Relaxed surfaces of CuSc2Ti5O14 (P-1)

Miller indices refer to the conventional cell with roughly a = 7.8 Å, b = 7.8 Å, c = 9.6 Å, alpha = 88.5°, beta = 105.8°, gamma = 66.8°. A slab's termination, or an adsorbate's site, needn't be the most stable one. Unless it was free, the lattice is the bulk crystal's, which may come from another functional.

A (01-2) slab (6 Cu, 84 O, 12 Sc and 30 Ti atoms, net moment 6 μB), relaxed in r2SCAN+U with the first 44 atoms held:
132
Lattice="7.8666 0 0 -3.1553 18.1639 0 0 0 24.7997" pbc="T T F"
O 4.916 6.172 6.203
O 7.022 0.96 6.437
O 2.08 3.575 6.42
O 3.019 11.44 6.371
Cu 4.391 12.691 6.393
O -2.18 14.023 6.39
O 1.007 16.302 6.353
O -0.1 8.778 6.452
O 7.144 3.81 7.035
O 1.882 6.48 7.014
Sc 3.801 7.363 7.109
O 3.065 14.186 7.059
O -2.092 16.829 7.084
Sc -0.231 17.681 7.066
O 4.218 1.155 7.196
Ti 6.037 2.265 7.2
O 4.988 9.124 7.199
O 0.101 11.568 7.155
Ti 0.994 4.765 7.259
Ti 1.733 12.458 7.349
Ti -1.122 9.985 7.374
Ti 4.729 15.265 7.425
O 5.392 11.515 7.641
O 1.654 1.101 7.718
O 4.544 3.519 7.675
Sc 5.682 5.253 7.671
Ti 2.877 2.672 7.824
Ti 0.791 7.908 7.791
O 2.426 8.971 7.76
Ti 1.766 15.585 7.754
Ti 0.037 0.11 7.885
O -0.369 6.312 7.925
O 0.682 13.988 7.862
O 3.402 16.638 7.867
Ti 3.721 10.297 7.955
Sc -1.137 13.089 8.012
O 6.46 1.518 8.805
O 1.673 4.06 8.784
O 4.479 6.557 8.827
O 2.478 11.748 8.789
O 0.573 16.991 8.793
Cu 4.88 0.378 8.855
O -0.461 9.32 8.868
O -2.444 14.543 8.911
Cu -0.192 6.056 9.796
O -2.91 17.979 9.78
O 3.096 2.314 9.903
O 6.154 4.893 9.873
O 0.997 7.572 9.857
O 4.113 10.026 9.854
O -0.931 12.74 10.036
O 2.047 15.29 9.997
Ti 4.727 6.224 10.628
O 5.084 0.074 10.728
Ti 1.901 3.667 10.788
O 6.109 7.864 10.822
Sc 2.785 11.413 10.761
Ti -2.012 14.099 10.795
Ti 0.848 16.524 10.807
Sc 6.937 1.111 10.877
O 0.242 2.771 10.865
O 3.169 5.202 10.857
Ti -0.147 8.967 10.883
O 1.009 10.472 10.944
O -0.799 15.589 10.866
O 4.123 13.008 10.968
O 0.584 5.155 11.334
O 5.507 2.574 11.436
O 3.698 7.692 11.357
Ti 4.854 9.196 11.417
O 1.538 12.961 11.444
O 4.465 15.391 11.437
Sc -2.231 17.053 11.425
Ti 3.86 1.638 11.494
Ti 6.719 4.065 11.506
Sc 1.922 6.75 11.54
O -1.402 10.299 11.479
Ti 2.806 14.496 11.514
O -0.378 18.089 11.575
Ti -0.021 11.939 11.674
O 2.66 2.873 12.304
O 5.638 5.423 12.265
O 0.594 8.137 12.447
O 3.709 10.591 12.444
O -1.447 13.27 12.429
O 1.611 15.849 12.398
O 7.616 0.184 12.522
Cu 4.898 12.109 12.506
O 7.151 3.62 13.391
O 5.168 8.844 13.432
Cu -0.174 17.786 13.447
O 4.134 1.171 13.508
O 2.229 6.415 13.512
O 0.228 11.606 13.475
O 3.034 14.104 13.517
O -1.754 16.645 13.497
Sc 5.844 5.074 14.291
Ti 0.986 7.866 14.346
O 1.304 1.526 14.435
O 4.025 4.176 14.439
O 5.076 11.852 14.378
Ti 4.67 18.054 14.418
Ti 2.94 2.579 14.547
O 2.281 9.192 14.541
Ti 3.915 10.255 14.509
Ti 1.829 15.492 14.478
Sc -0.975 12.911 14.63
O 0.163 14.645 14.627
O 3.051 17.062 14.584
O -0.684 6.648 14.661
Ti -0.023 2.899 14.877
Ti 5.829 8.18 14.927
Ti 2.975 5.705 14.952
Ti 3.713 13.399 15.042
O 4.606 6.595 15.147
O -0.281 9.04 15.102
Ti -1.33 15.9 15.101
O 0.488 17.008 15.106
Sc 4.938 0.482 15.235
O 6.798 1.335 15.219
O 1.642 3.977 15.242
Sc 0.905 10.8 15.193
O 2.824 11.684 15.285
O -2.437 14.354 15.266
O 4.806 9.386 15.848
O 3.698 1.862 15.947
O 6.887 4.142 15.912
Cu 0.317 5.472 15.909
O 1.688 6.724 15.931
O 2.628 14.589 15.882
O -2.318 17.204 15.865
O -0.212 11.993 16.098
